Relaxed surfaces of ZnPGaS (Pmm2)

Miller indices refer to the conventional cell with roughly a = 3.8 Å, b = 3.8 Å, c = 5.4 Å. A slab's termination, or an adsorbate's site, needn't be the most stable one. Unless it was free, the lattice is the bulk crystal's, which may come from another functional.

A (010) slab (4 Ga, 4 P, 4 S and 4 Zn atoms), relaxed in r2SCAN+rVV10 with the first 8 atoms held:
16
Lattice="3.8086 0 0 0 5.3643 0 0 0 27.3824" pbc="T T F"
S 1.904 1.402 10.811
Zn 0 5.34 10.811
Ga 1.904 2.789 12.731
P 0 4.067 12.731
S 1.904 1.402 14.651
Zn 0 5.34 14.651
Ga 1.904 2.789 16.572
P 0 4.067 16.572
S 1.904 1.522 6.898
Zn 0 0.37 7.376
Ga 1.904 2.777 8.834
P 0 4.054 8.876
S 1.904 1.365 18.459
Zn 0 5.243 18.607
Ga 1.904 3.091 20.04
P 0 4.144 20.711

A (010) slab (8 Ga, 8 P, 8 S and 8 Zn atoms), relaxed in r2SCAN+rVV10:
32
Lattice="3.8086 0 0 0 10.7286 0 0 0 29.3028" pbc="T T F"
P 0 9.553 6.619
Ga 1.904 8.569 7.293
Zn 0 0.028 8.725
S 1.904 1.38 8.796
S 1.904 6.769 8.866
Zn 0 5.567 9.292
Ga 1.904 2.604 10.666
P 0 9.428 10.713
P 0 3.921 10.799
Ga 1.904 8.178 10.93
S 1.904 1.331 12.714
Zn 0 5.224 12.722
S 1.904 6.675 12.741
Zn 0 10.634 12.69
Ga 1.904 2.711 14.617
P 0 9.366 14.628
P 0 4.002 14.675
Ga 1.904 8.075 14.686
S 1.904 1.311 16.562
Zn 0 5.27 16.613
S 1.904 6.695 16.589
Zn 0 10.588 16.581
Ga 1.904 2.814 18.373
P 0 9.285 18.504
P 0 4.064 18.59
Ga 1.904 7.969 18.637
Zn 0 0.202 20.01
S 1.904 1.404 20.437
S 1.904 6.744 20.507
Zn 0 5.393 20.578
Ga 1.904 3.205 22.009
P 0 4.189 22.684

A (010) slab (6 Ga, 6 P, 6 S and 6 Zn atoms), relaxed in r2SCAN+rVV10 with the first 8 atoms held:
24
Lattice="3.8086 0 0 0 5.3643 0 0 0 35.0638" pbc="T T F"
S 1.904 1.402 14.651
Zn 0 5.34 14.651
Ga 1.904 2.789 16.572
P 0 4.067 16.572
S 1.904 1.402 18.492
Zn 0 5.34 18.492
Ga 1.904 2.789 20.412
P 0 4.067 20.412
S 1.904 1.523 6.869
Zn 0 0.371 7.345
Ga 1.904 2.779 8.805
P 0 4.056 8.846
S 1.904 1.41 10.78
Zn 0 5.335 10.783
Ga 1.904 2.794 12.711
P 0 4.084 12.716
S 1.904 1.376 22.32
Zn 0 5.298 22.37
Ga 1.904 2.764 24.226
P 0 4.067 24.323
S 1.904 1.357 26.15
Zn 0 5.251 26.351
Ga 1.904 3.078 27.735
P 0 4.118 28.432
